Relaxed structures: Im-3m Li(110) on I4/mcm CuAl2(211)

9 cells of Li(110) on 2 of CuAl2(211), with [1-10] along [1-1-1]; the film is strained by −0.8% and −3.5% in the plane and +1.8% along its normal. The learned potential PET-MAD placed the film on the substrate, for up to three pairs of terminations. DFT then relaxed up to 6 Å on each side of the interface, with the rest of the substrate held and the rest of the film rigid, and the same atoms of each slab alone.

The interface (Al40Cu20Li45), relaxed in r2SCAN+rVV10:
105
Lattice="4.8661 0 0 2.2102 15.1092 0 0 0 35.84" pbc="T T F"
Cu 1.922 7.14 6.977
Cu 5.46 14.695 6.977
Al 0.813 3.017 7.349
Al 4.351 10.572 7.349
Al 0.782 0.107 7.43
Al 4.32 7.662 7.43
Al 2.969 5.007 7.537
Al 6.507 12.562 7.537
Al 3.222 1.858 7.753
Al 1.894 9.413 7.753
Cu 5.405 5.418 7.98
Cu 4.077 12.973 7.98
Cu 4.194 3.693 9.249
Cu 2.866 11.248 9.249
Al 1.713 7.131 9.472
Al 5.251 14.686 9.472
Al 0.544 1.485 9.772
Al 4.082 9.04 9.772
Al 1.742 4.081 9.891
Al 5.28 11.636 9.891
Al 4.092 6.038 10.144
Al 2.764 13.593 10.144
Cu 2.988 1.936 10.377
Cu 1.66 9.49 10.377
Cu 1.785 0.215 11.562
Cu 5.323 7.77 11.562
Al 4.209 3.683 11.777
Al 2.881 11.238 11.777
Al 1.695 5.612 12.07
Al 5.233 13.166 12.07
Al 4.202 0.647 12.175
Al 2.874 8.201 12.175
Al 1.725 2.595 12.495
Al 5.238 10.131 12.464
Cu 4.113 6.049 12.717
Cu 2.793 13.597 12.688
Cu 2.95 4.349 13.922
Cu 6.461 11.885 13.855
Al 1.877 0.227 14.067
Al 5.3 7.793 14.137
Al 4.242 2.182 14.39
Al 2.786 9.723 14.408
Al 4.032 12.319 14.481
Al 5.378 4.785 14.569
Al 6.422 14.254 14.808
Al 2.814 6.699 14.857
Cu 1.818 2.595 15.042
Cu 5.216 10.138 14.967
Cu 0.652 0.824 16.143
Cu 3.964 8.466 16.264
Al 6.327 11.944 16.377
Al 2.884 4.43 16.555
Al 3.112 1.208 16.782
Al 5.103 6.308 16.814
Al 1.519 9.013 16.846
Al 4.114 13.807 16.759
Al 3.872 10.843 16.984
Al 5.303 3.139 17.055
Cu 6.558 14.163 17.312
Cu 2.616 6.786 17.398
Li 0.727 0.863 18.754
Li 1.195 4.797 18.988
Li 3.301 9.045 18.963
Li 3.004 12.587 19.019
Li 3.272 2.843 19.065
Li 5.707 7.681 19.131
Li 5.656 10.973 19.057
Li 3.577 5.834 19.429
Li 5.277 14.508 19.37
Li 0.793 2.736 21.252
Li 3.115 10.96 21.523
Li 2.969 14.414 21.53
Li 3.169 7.663 21.627
Li 5.569 9.344 21.608
Li 3.195 1.07 21.704
Li 5.667 6.001 21.683
Li 5.48 12.671 21.692
Li 3.222 4.299 21.803
Li 0.787 0.964 24.123
Li 3.196 2.643 24.123
Li 0.738 4.322 24.123
Li 3.146 6 24.123
Li 5.554 7.679 24.123
Li 3.097 9.358 24.123
Li 5.505 11.037 24.123
Li 3.047 12.716 24.123
Li 5.455 14.394 24.123
Li 3.218 0.968 26.568
Li 0.76 2.646 26.568
Li 3.168 4.325 26.568
Li 5.577 6.004 26.568
Li 3.119 7.683 26.568
Li 5.527 9.362 26.568
Li 3.07 11.04 26.568
Li 5.478 12.719 26.568
Li 3.02 14.398 26.568
Li 0.778 0.97 28.961
Li 3.187 2.648 28.961
Li 0.729 4.327 28.961
Li 3.137 6.006 28.961
Li 5.545 7.685 28.961
Li 3.088 9.364 28.961
Li 5.496 11.043 28.961
Li 3.038 12.721 28.961
Li 5.446 14.4 28.961

The strained slab of Im-3m Li(110) alone (Li45), relaxed in r2SCAN+rVV10:
45
Lattice="4.8661 0 0 2.2102 15.1092 0 0 0 23.04" pbc="T T F"
Li 0.77 0.961 6.685
Li 3.179 2.64 6.685
Li 0.721 4.319 6.685
Li 3.129 5.997 6.685
Li 5.537 7.676 6.685
Li 3.08 9.355 6.685
Li 5.488 11.034 6.685
Li 3.03 12.713 6.685
Li 5.438 14.391 6.685
Li 3.211 0.959 9.076
Li 0.753 2.638 9.076
Li 3.161 4.317 9.076
Li 5.569 5.996 9.076
Li 3.112 7.674 9.076
Li 5.52 9.353 9.076
Li 3.062 11.032 9.076
Li 5.47 12.711 9.076
Li 3.013 14.39 9.076
Li 0.781 0.954 11.517
Li 3.189 2.633 11.517
Li 0.731 4.312 11.517
Li 3.139 5.991 11.517
Li 5.548 7.67 11.517
Li 3.09 9.348 11.517
Li 5.498 11.027 11.517
Li 3.04 12.706 11.517
Li 5.449 14.385 11.517
Li 3.211 0.958 13.962
Li 0.754 2.637 13.962
Li 3.162 4.316 13.962
Li 5.57 5.995 13.962
Li 3.112 7.673 13.962
Li 5.521 9.352 13.962
Li 3.063 11.031 13.962
Li 5.471 12.71 13.962
Li 3.013 14.389 13.962
Li 0.772 0.96 16.355
Li 3.18 2.639 16.355
Li 0.722 4.318 16.355
Li 3.13 5.997 16.355
Li 5.539 7.675 16.355
Li 3.081 9.354 16.355
Li 5.489 11.033 16.355
Li 3.031 12.712 16.355
Li 5.44 14.391 16.355
